Relaxed crystal structures

La2SnTe (C2/c), relaxed in r2SCAN:
{"group": "C2/c", "cell": {"a": 9.29, "b": 18.554, "c": 8.04, "beta": 125.02}, "sites": [["La", "8f", 0.2368, 0.0627, 0.2419], ["La", "8f", 0.246, 0.1877, 0.742], ["Sn", "4e", 0, 0.1899, 0.25], ["Sn", "4e", 0, 0.935, 0.25], ["Te", "4e", 0, 0.4396, 0.25], ["Te", "4e", 0, 0.6854, 0.25]]}

La2SnTe (I41/amd), relaxed in r2SCAN:
{"group": "I4_1/amd", "origin": 2, "cell": {"a": 6.548, "c": 13.184}, "sites": [["La", "8e", 0, 0.25, 0.121], ["Sn", "4a", 0, 0.75, 0.125], ["Te", "4b", 0, 0.25, 0.375]]}
